Relaxed surfaces of DyCu4Al8 (I4/mmm)

Miller indices refer to the conventional cell with roughly a = 8.7 Å, c = 5.1 Å. A slab's termination, or an adsorbate's site, needn't be the most stable one. Unless it was free, the lattice is the bulk crystal's, which may come from another functional.

A (001) slab with Al16Dy beyond the crystal's formula (Al40Cu12Dy4), relaxed in r2SCAN:
56
Lattice="8.7264 0 0 0 8.7264 0 0 0 25.5256" pbc="T T F"
Al 1.987 1.987 7.506
Al 6.739 1.987 7.506
Al 1.987 6.739 7.506
Al 6.739 6.739 7.506
Al 4.363 2.432 8.709
Al 2.432 4.363 8.709
Al 6.295 4.363 8.709
Al 4.363 6.295 8.709
Dy 0 0 8.967
Al 3.043 0 9.026
Al 5.683 0 9.026
Al 0 3.043 9.026
Al 0 5.683 9.026
Cu 2.195 2.195 10.224
Cu 6.532 2.195 10.224
Cu 2.195 6.532 10.224
Cu 6.532 6.532 10.224
Dy 4.363 4.363 11.308
Al 4.363 1.33 11.448
Al 1.33 4.363 11.448
Al 7.396 4.363 11.448
Al 4.363 7.396 11.448
Al 1.897 0 11.535
Al 6.829 0 11.535
Al 0 1.897 11.535
Al 0 6.829 11.535
Cu 2.182 2.182 12.763
Cu 6.545 2.182 12.763
Cu 2.182 6.545 12.763
Cu 6.545 6.545 12.763
Al 4.363 2.466 13.99
Al 2.466 4.363 13.99
Al 6.26 4.363 13.99
Al 4.363 6.26 13.99
Al 3.033 0 14.077
Al 5.693 0 14.077
Al 0 3.033 14.077
Al 0 5.693 14.077
Dy 0 0 14.218
Cu 2.169 2.169 15.301
Cu 6.558 2.169 15.301
Cu 2.169 6.558 15.301
Cu 6.558 6.558 15.301
Al 4.363 1.32 16.499
Al 1.32 4.363 16.499
Al 7.406 4.363 16.499
Al 4.363 7.406 16.499
Dy 4.363 4.363 16.559
Al 1.931 0 16.816
Al 6.795 0 16.816
Al 0 1.931 16.816
Al 0 6.795 16.816
Al 2.376 2.376 18.02
Al 6.351 2.376 18.02
Al 2.376 6.351 18.02
Al 6.351 6.351 18.02

A (001) slab with Al18Cu4 beyond the crystal's formula (Al42Cu16Dy3), relaxed in r2SCAN:
61
Lattice="8.7264 0 0 0 8.7264 0 0 0 25.5256" pbc="T T F"
Al 4.363 2.38 7.547
Al 2.38 4.363 7.547
Al 6.347 4.363 7.547
Al 4.363 6.347 7.547
Al 2.978 0 7.743
Al 5.748 0 7.743
Al 0 2.978 7.743
Al 0 5.748 7.743
Al 0 0 7.901
Cu 2.227 2.227 8.914
Cu 6.5 2.227 8.914
Cu 2.227 6.5 8.914
Cu 6.5 6.5 8.914
Al 4.363 1.323 10.14
Al 1.323 4.363 10.14
Al 7.404 4.363 10.14
Al 4.363 7.404 10.14
Al 1.895 0 10.21
Al 6.831 0 10.21
Al 0 1.895 10.21
Al 0 6.831 10.21
Dy 4.363 4.363 10.279
Cu 2.169 2.169 11.491
Cu 6.558 2.169 11.491
Cu 2.169 6.558 11.491
Cu 6.558 6.558 11.491
Dy 0 0 12.763
Al 3.036 0 12.763
Al 5.69 0 12.763
Al 4.363 2.397 12.763
Al 0 3.036 12.763
Al 2.397 4.363 12.763
Al 6.329 4.363 12.763
Al 0 5.69 12.763
Al 4.363 6.329 12.763
Cu 2.169 2.169 14.035
Cu 6.558 2.169 14.035
Cu 2.169 6.558 14.035
Cu 6.558 6.558 14.035
Dy 4.363 4.363 15.247
Al 1.895 0 15.315
Al 6.831 0 15.315
Al 0 1.895 15.315
Al 0 6.831 15.315
Al 4.363 1.323 15.386
Al 1.323 4.363 15.386
Al 7.404 4.363 15.386
Al 4.363 7.404 15.386
Cu 2.227 2.227 16.612
Cu 6.5 2.227 16.612
Cu 2.227 6.5 16.612
Cu 6.5 6.5 16.612
Al 0 0 17.625
Al 2.978 0 17.782
Al 5.748 0 17.782
Al 0 2.978 17.782
Al 0 5.748 17.782
Al 4.363 2.38 17.978
Al 2.38 4.363 17.978
Al 6.347 4.363 17.978
Al 4.363 6.347 17.978

A (001) slab with Al8Dy beyond the crystal's formula (Al40Cu16Dy5), relaxed in r2SCAN:
61
Lattice="8.7264 0 0 0 8.7264 0 0 0 25.5256" pbc="T T F"
Al 4.363 2.416 7.527
Al 2.416 4.363 7.527
Al 6.31 4.363 7.527
Al 4.363 6.31 7.527
Al 3.051 0 7.727
Al 5.676 0 7.727
Al 0 3.051 7.727
Al 0 5.676 7.727
Dy 0 0 7.88
Cu 2.187 2.187 8.865
Cu 6.54 2.187 8.865
Cu 2.187 6.54 8.865
Cu 6.54 6.54 8.865
Al 4.363 1.332 10.113
Al 1.332 4.363 10.113
Al 7.394 4.363 10.113
Al 4.363 7.394 10.113
Al 1.934 0 10.234
Al 6.792 0 10.234
Al 0 1.934 10.234
Dy 4.363 4.363 10.205
Al 0 6.792 10.234
Cu 2.197 2.197 11.487
Cu 6.53 2.197 11.487
Cu 2.197 6.53 11.487
Cu 6.53 6.53 11.487
Dy 0 0 12.763
Al 3.039 0 12.763
Al 5.688 0 12.763
Al 4.363 2.432 12.763
Al 0 3.039 12.763
Al 2.432 4.363 12.763
Al 6.294 4.363 12.763
Al 0 5.688 12.763
Al 4.363 6.294 12.763
Cu 2.197 2.197 14.039
Cu 6.53 2.197 14.039
Cu 2.197 6.53 14.039
Cu 6.53 6.53 14.039
Al 1.934 0 15.291
Al 6.792 0 15.291
Al 0 1.934 15.291
Dy 4.363 4.363 15.32
Al 0 6.792 15.291
Al 4.363 1.332 15.413
Al 1.332 4.363 15.413
Al 7.394 4.363 15.413
Al 4.363 7.394 15.413
Cu 2.187 2.187 16.661
Cu 6.54 2.187 16.661
Cu 2.187 6.54 16.661
Cu 6.54 6.54 16.661
Dy 0 0 17.645
Al 3.051 0 17.798
Al 5.676 0 17.798
Al 0 3.051 17.798
Al 0 5.676 17.798
Al 4.363 2.416 17.999
Al 2.416 4.363 17.999
Al 6.31 4.363 17.999
Al 4.363 6.31 17.999

A (001) slab with Al16Cu4 beyond the crystal's formula (Al40Cu16Dy3), relaxed in r2SCAN:
59
Lattice="8.7264 0 0 0 8.7264 0 0 0 25.5256" pbc="T T F"
Al 4.363 2.38 7.563
Al 2.38 4.363 7.563
Al 6.346 4.363 7.563
Al 4.363 6.346 7.563
Al 3.042 0 7.854
Al 5.684 0 7.854
Al 0 3.042 7.854
Al 0 5.684 7.854
Cu 2.202 2.202 8.888
Cu 6.524 2.202 8.888
Cu 2.202 6.524 8.888
Cu 6.524 6.524 8.888
Al 4.363 1.329 10.147
Al 1.329 4.363 10.147
Al 7.397 4.363 10.147
Al 4.363 7.397 10.147
Al 1.886 0 10.226
Al 6.84 0 10.226
Al 0 1.886 10.226
Dy 4.363 4.363 10.244
Al 0 6.84 10.226
Cu 2.185 2.185 11.486
Cu 6.542 2.185 11.486
Cu 2.185 6.542 11.486
Cu 6.542 6.542 11.486
Dy 0 0 12.763
Al 3.034 0 12.763
Al 5.692 0 12.763
Al 4.363 2.413 12.763
Al 0 3.034 12.763
Al 2.413 4.363 12.763
Al 6.314 4.363 12.763
Al 0 5.692 12.763
Al 4.363 6.314 12.763
Cu 2.185 2.185 14.039
Cu 6.542 2.185 14.039
Cu 2.185 6.542 14.039
Cu 6.542 6.542 14.039
Al 1.886 0 15.299
Al 6.84 0 15.299
Al 0 1.886 15.299
Dy 4.363 4.363 15.282
Al 0 6.84 15.299
Al 4.363 1.329 15.379
Al 1.329 4.363 15.379
Al 7.397 4.363 15.379
Al 4.363 7.397 15.379
Cu 2.202 2.202 16.638
Cu 6.524 2.202 16.638
Cu 2.202 6.524 16.638
Cu 6.524 6.524 16.638
Al 3.042 0 17.671
Al 5.684 0 17.671
Al 0 3.042 17.671
Al 0 5.684 17.671
Al 4.363 2.38 17.962
Al 2.38 4.363 17.962
Al 6.346 4.363 17.962
Al 4.363 6.346 17.962

A (001) slab with Al8Cu2Dy beyond the crystal's formula (Al40Cu18Dy5), relaxed in r2SCAN:
63
Lattice="8.7264 0 0 0 8.7264 0 0 0 28.072" pbc="T T F"
Cu 6.716 2.01 7.966
Al 4.38 2.405 8.752
Al 6.322 4.347 8.752
Al 2.435 4.358 8.828
Al 4.368 6.291 8.828
Al 0.016 3.014 8.875
Al 5.712 8.711 8.875
Al 0.038 5.654 9.03
Al 3.073 8.688 9.03
Dy 8.718 0.009 9.074
Cu 2.171 2.157 10.078
Cu 6.569 6.555 10.078
Cu 2.206 6.521 10.159
Cu 6.453 2.273 10.389
Al 4.344 1.314 11.39
Al 1.352 4.36 11.402
Dy 4.373 4.354 11.449
Al 7.413 4.382 11.39
Al 4.366 7.375 11.402
Al 0.001 1.942 11.473
Al 0.004 6.805 11.497
Al 1.922 8.722 11.497
Al 6.785 8.725 11.473
Cu 2.204 2.192 12.74
Cu 6.534 6.522 12.74
Cu 6.556 2.17 12.818
Cu 2.186 6.541 12.774
Dy 0 0 14.036
Al 3.038 0.008 14.036
Al 4.36 2.445 14.044
Al 0.008 3.038 14.036
Al 2.445 4.36 14.028
Al 6.281 4.367 14.044
Al 8.719 5.688 14.036
Al 4.367 6.281 14.028
Al 5.688 8.719 14.036
Cu 2.192 2.204 15.332
Cu 6.541 2.186 15.298
Cu 6.522 6.534 15.332
Cu 2.17 6.556 15.254
Al 1.942 0.001 16.599
Al 6.805 0.004 16.575
Al 8.722 1.922 16.575
Dy 4.354 4.373 16.623
Al 8.725 6.785 16.599
Al 4.36 1.352 16.67
Al 1.314 4.344 16.682
Al 7.375 4.366 16.67
Al 4.382 7.413 16.682
Cu 2.273 6.453 17.683
Cu 6.521 2.206 17.913
Cu 2.157 2.171 17.994
Cu 6.555 6.569 17.994
Al 5.654 0.038 19.041
Al 8.688 3.073 19.041
Dy 0.009 8.718 18.998
Al 3.014 0.016 19.197
Al 4.358 2.435 19.244
Al 6.291 4.368 19.244
Al 8.711 5.712 19.197
Al 2.405 4.38 19.32
Al 4.347 6.322 19.32
Cu 2.01 6.716 20.106

A (001) slab with Al14Cu4 beyond the crystal's formula (Al38Cu16Dy3), relaxed in r2SCAN:
57
Lattice="8.7264 0 0 0 8.7264 0 0 0 25.5256" pbc="T T F"
Al 4.339 2.462 7.598
Al 2.363 4.363 7.591
Al 4.339 6.265 7.598
Al 6.316 4.363 7.652
Al 5.257 0 7.837
Al 8.704 3.044 7.888
Al 8.704 5.682 7.888
Cu 6.496 2.217 8.933
Cu 6.496 6.509 8.933
Cu 2.215 2.323 8.994
Cu 2.215 6.403 8.994
Al 1.966 0 9.986
Al 6.761 0 10.121
Al 4.331 1.358 10.185
Al 0.005 1.814 10.209
Al 1.3 4.363 10.224
Al 7.397 4.363 10.203
Al 0.005 6.913 10.209
Al 4.331 7.368 10.185
Dy 4.367 4.363 10.318
Cu 2.162 2.152 11.506
Cu 6.551 2.157 11.492
Cu 2.162 6.574 11.506
Cu 6.551 6.57 11.492
Al 3.036 0 12.704
Dy 0 0 12.763
Al 5.69 0 12.821
Al 4.363 2.41 12.763
Al 0 3.024 12.763
Al 2.406 4.363 12.77
Al 6.32 4.363 12.756
Al 0 5.702 12.763
Al 4.363 6.316 12.763
Cu 2.175 2.157 14.033
Cu 6.564 2.152 14.019
Cu 2.175 6.57 14.033
Cu 6.564 6.574 14.019
Dy 4.359 4.363 15.208
Al 4.396 1.358 15.34
Al 8.721 1.814 15.317
Al 1.33 4.363 15.322
Al 7.426 4.363 15.301
Al 8.721 6.913 15.317
Al 4.396 7.368 15.34
Al 1.966 0 15.404
Al 6.761 0 15.54
Cu 6.511 2.323 16.532
Cu 6.511 6.403 16.532
Cu 2.23 2.217 16.592
Cu 2.23 6.509 16.592
Al 0.022 3.044 17.637
Al 0.022 5.682 17.637
Al 3.47 0 17.689
Al 4.387 2.462 17.927
Al 2.41 4.363 17.873
Al 6.364 4.363 17.934
Al 4.387 6.265 17.927
